Relaxed surfaces of As2Te3 (C2/m)

Miller indices refer to the conventional cell with roughly a = 14.3 Å, b = 4.0 Å, c = 9.9 Å, beta = 95.1°. A slab's termination, or an adsorbate's site, needn't be the most stable one. Unless it was free, the lattice is the bulk crystal's, which may come from another functional.

A (100) slab with N added as an adsorbate (8 As, 1 N and 12 Te atoms), relaxed in RPBE with the first 10 atoms held:
21
Lattice="8.048 0 0 0 9.9957 0 0 0 20.5181" pbc="T T F"
Te 0 6.525 5.799
Te 4.024 6.525 5.799
As 2.012 5.124 7.052
As 6.036 5.124 7.052
Te 2.012 9.943 7.207
Te 6.036 9.943 7.207
As 0 8.252 8.293
As 4.024 8.252 8.293
Te 0 3.007 8.621
Te 4.024 3.007 8.621
Te 2.013 6.396 9.396
Te 6.028 6.383 9.375
As 6.172 1.22 9.812
As 1.562 1.19 9.865
N 7.934 0.586 10.536
As 3.993 4.373 10.924
Te 4.312 9.247 10.911
As 8.01 4.39 10.997
Te 8.018 8.624 11.152
Te 1.974 3.117 12.296
Te 6.01 3.06 12.261

A (100) slab with N added as an adsorbate (8 As, 1 N and 12 Te atoms), relaxed in RPBE with the first 10 atoms held:
21
Lattice="8.048 0 0 0 9.9957 0 0 0 20.5181" pbc="T T F"
Te 0 6.525 5.799
Te 4.024 6.525 5.799
As 2.012 5.124 7.052
As 6.036 5.124 7.052
Te 2.012 9.943 7.207
Te 6.036 9.943 7.207
As 0 8.252 8.293
As 4.024 8.252 8.293
Te 0 3.007 8.621
Te 4.024 3.007 8.621
Te 1.991 6.399 9.386
Te 6.001 6.418 9.375
As 2.045 1.099 9.712
As 6.087 1.166 9.696
Te 0.006 9.446 10.809
Te 4.035 9.431 10.81
As 4.047 4.238 10.934
As 8.014 4.326 11.115
Te 5.95 2.962 12.286
Te 2.511 2.445 12.395
N 0.832 3.509 12.488

A (100) slab with N added as an adsorbate (8 As, 1 N and 12 Te atoms, net moment 0.4 μB), relaxed in RPBE with the first 10 atoms held:
21
Lattice="8.048 0 0 0 9.9957 0 0 0 20.5181" pbc="T T F"
Te 0 6.525 5.799
Te 4.024 6.525 5.799
As 2.012 5.124 7.052
As 6.036 5.124 7.052
Te 2.012 9.943 7.207
Te 6.036 9.943 7.207
As 0 8.252 8.293
As 4.024 8.252 8.293
Te 0 3.007 8.621
Te 4.024 3.007 8.621
Te 6.036 6.405 9.399
Te 2.013 6.517 9.423
As 2.012 1.089 9.688
As 6.037 1.198 9.955
Te 4.028 9.414 10.828
Te 8.043 9.413 10.827
N 2.019 5.118 10.863
As 0.311 4.104 11.119
As 3.719 4.099 11.119
Te 2.012 2.448 12.373
Te 6.048 2.455 12.416

A (100) slab with N added as an adsorbate (8 As, 1 N and 12 Te atoms), relaxed in RPBE with the first 10 atoms held:
21
Lattice="8.048 0 0 0 9.9957 0 0 0 20.5181" pbc="T T F"
Te 0 6.525 5.799
Te 4.024 6.525 5.799
As 2.012 5.124 7.052
As 6.036 5.124 7.052
Te 2.012 9.943 7.207
Te 6.036 9.943 7.207
As 0 8.252 8.293
As 4.024 8.252 8.293
Te 0 3.007 8.621
Te 4.024 3.007 8.621
Te 6.004 6.454 9.407
Te 2.166 6.363 9.534
As 1.952 1.179 9.707
As 5.993 1.147 9.92
N 0.45 5.975 10.522
Te 4.004 9.414 10.809
Te 8.046 9.477 10.82
As 7.948 4.294 11.02
As 4.038 4.025 11.154
Te 1.901 2.862 12.225
Te 5.62 2.317 12.459

A (100) slab (8 As and 12 Te atoms), relaxed in RPBE with the first 10 atoms held:
20
Lattice="8.048 0 0 0 9.9957 0 0 0 20.5181" pbc="T T F"
Te 0 6.525 5.799
Te 4.024 6.525 5.799
As 2.012 5.124 7.052
As 6.036 5.124 7.052
Te 2.012 9.943 7.207
Te 6.036 9.943 7.207
As 0 8.252 8.293
As 4.024 8.252 8.293
Te 0 3.007 8.621
Te 4.024 3.007 8.621
Te 2.011 6.381 9.401
Te 6.035 6.383 9.4
As 2.012 1.146 9.739
As 6.035 1.147 9.74
Te -0.001 9.447 10.815
Te 4.024 9.447 10.815
As -0.001 4.301 10.947
As 4.023 4.3 10.948
Te 2.012 2.9 12.206
Te 6.035 2.901 12.207

A (100) slab with C added as an adsorbate (8 As, 1 C and 12 Te atoms), relaxed in RPBE with the first 10 atoms held:
21
Lattice="8.048 0 0 0 9.9957 0 0 0 20.5181" pbc="T T F"
Te 0 6.525 5.799
Te 4.024 6.525 5.799
As 2.012 5.124 7.052
As 6.036 5.124 7.052
Te 2.012 9.943 7.207
Te 6.036 9.943 7.207
As 0 8.252 8.293
As 4.024 8.252 8.293
Te 0 3.007 8.621
Te 4.024 3.007 8.621
Te 2.011 6.387 9.406
Te 6.039 6.503 9.496
As 6.033 1.051 9.699
As 2.009 1.265 9.851
Te 0.007 9.437 10.821
Te 4.013 9.437 10.82
C 6.043 5.162 11.031
As 7.682 4.039 11.151
As 4.393 4.054 11.151
Te 2.004 2.649 12.345
Te 6.027 2.342 12.42

A (100) slab with C added as an adsorbate (8 As, 1 C and 12 Te atoms, net moment 1 μB), relaxed in RPBE with the first 10 atoms held:
21
Lattice="8.048 0 0 0 9.9957 0 0 0 20.5181" pbc="T T F"
Te 0 6.525 5.799
Te 4.024 6.525 5.799
As 2.012 5.124 7.052
As 6.036 5.124 7.052
Te 2.012 9.943 7.207
Te 6.036 9.943 7.207
As 0 8.252 8.293
As 4.024 8.252 8.293
Te 0 3.007 8.621
Te 4.024 3.007 8.621
Te 5.939 6.46 9.343
Te 2.002 6.382 9.422
As 2.086 1.059 9.715
As 6.144 1.174 9.747
Te 0.019 9.42 10.798
Te 4.056 9.401 10.807
As 8.032 4.561 10.857
As 3.972 4.1 11.029
C 0.575 3.37 12.226
Te 6.519 2.833 12.418
Te 2.446 2.428 12.472

A (100) slab with H added as an adsorbate (8 As, 1 H and 12 Te atoms), relaxed in RPBE with the first 10 atoms held:
21
Lattice="8.048 0 0 0 9.9957 0 0 0 20.5181" pbc="T T F"
Te 0 6.525 5.799
Te 4.024 6.525 5.799
As 2.012 5.124 7.052
As 6.036 5.124 7.052
Te 2.012 9.943 7.207
Te 6.036 9.943 7.207
As 0 8.252 8.293
As 4.024 8.252 8.293
Te 0 3.007 8.621
Te 4.024 3.007 8.621
Te 2.005 6.328 9.415
Te 6.04 6.328 9.415
As 1.954 1.181 9.706
As 6.089 1.18 9.707
Te 4.022 9.388 10.821
Te 8.046 9.444 10.81
As 4.019 4.233 10.994
As 8.041 4.353 12.164
Te 2.115 2.716 12.363
Te 5.92 2.714 12.365
H 8.041 4.487 13.713

A (100) slab with H added as an adsorbate (8 As, 1 H and 12 Te atoms), relaxed in RPBE with the first 10 atoms held:
21
Lattice="8.048 0 0 0 9.9957 0 0 0 20.5181" pbc="T T F"
Te 0 6.525 5.799
Te 4.024 6.525 5.799
As 2.012 5.124 7.052
As 6.036 5.124 7.052
Te 2.012 9.943 7.207
Te 6.036 9.943 7.207
As 0 8.252 8.293
As 4.024 8.252 8.293
Te 0 3.007 8.621
Te 4.024 3.007 8.621
Te 2.003 6.42 9.367
Te 6.038 6.424 9.365
As 2.056 1.083 9.698
As 5.988 1.087 9.698
Te 4.021 9.393 10.797
Te 8.043 9.424 10.813
As 4.014 4.398 10.881
H 8.043 5.036 11.209
As 8.039 3.498 11.269
Te 2.427 2.835 12.387
Te 5.61 2.83 12.385

A (100) slab with H added as an adsorbate (8 As, 1 H and 12 Te atoms), relaxed in RPBE with the first 10 atoms held:
21
Lattice="8.048 0 0 0 9.9957 0 0 0 20.5181" pbc="T T F"
Te 0 6.525 5.799
Te 4.024 6.525 5.799
As 2.012 5.124 7.052
As 6.036 5.124 7.052
Te 2.012 9.943 7.207
Te 6.036 9.943 7.207
As 0 8.252 8.293
As 4.024 8.252 8.293
Te 0 3.007 8.621
Te 4.024 3.007 8.621
Te 2.023 6.425 9.37
Te 6.092 6.405 9.436
As 1.994 1.088 9.715
As 6.026 1.14 9.705
As 4.202 4.443 10.793
Te 4.011 9.438 10.803
Te 8.02 9.389 10.785
As 0.042 4.226 11.002
Te 5.982 2.999 12.167
Te 1.819 2.724 12.453
H 0.604 1.663 13.01

A (100) slab with H added as an adsorbate (8 As, 1 H and 12 Te atoms), relaxed in RPBE with the first 10 atoms held:
21
Lattice="8.048 0 0 0 9.9957 0 0 0 20.5181" pbc="T T F"
Te 0 6.525 5.799
Te 4.024 6.525 5.799
As 2.012 5.124 7.052
As 6.036 5.124 7.052
Te 2.012 9.943 7.207
Te 6.036 9.943 7.207
As 0 8.252 8.293
As 4.024 8.252 8.293
Te 0 3.007 8.621
Te 4.024 3.007 8.621
Te 2.01 6.373 9.41
Te 6.057 6.375 9.394
As 2.109 1.248 9.722
As 6.008 1.122 9.755
H 1.04 0.13 10.617
Te 3.989 9.478 10.817
As 0.006 4.31 10.95
As 4.053 4.341 10.935
Te 7.567 9.098 10.977
Te 2.037 2.93 12.194
Te 6.034 2.926 12.214

A (100) slab with H added as an adsorbate (8 As, 1 H and 12 Te atoms, net moment 0.2 μB), relaxed in RPBE with the first 10 atoms held:
21
Lattice="8.048 0 0 0 9.9957 0 0 0 20.5181" pbc="T T F"
Te 0 6.525 5.799
Te 4.024 6.525 5.799
As 2.012 5.124 7.052
As 6.036 5.124 7.052
Te 2.012 9.943 7.207
Te 6.036 9.943 7.207
As 0 8.252 8.293
As 4.024 8.252 8.293
Te 0 3.007 8.621
Te 4.024 3.007 8.621
Te 2.026 6.371 9.383
Te 6.032 6.365 9.403
As 1.994 1.192 9.732
As 6.099 1.211 9.698
Te 8.01 9.49 10.809
As 0.023 4.337 10.944
As 4.048 4.306 10.959
Te 3.942 9.368 10.953
H 2.436 8.541 11.227
Te 2.005 2.927 12.202
Te 6.05 2.914 12.193
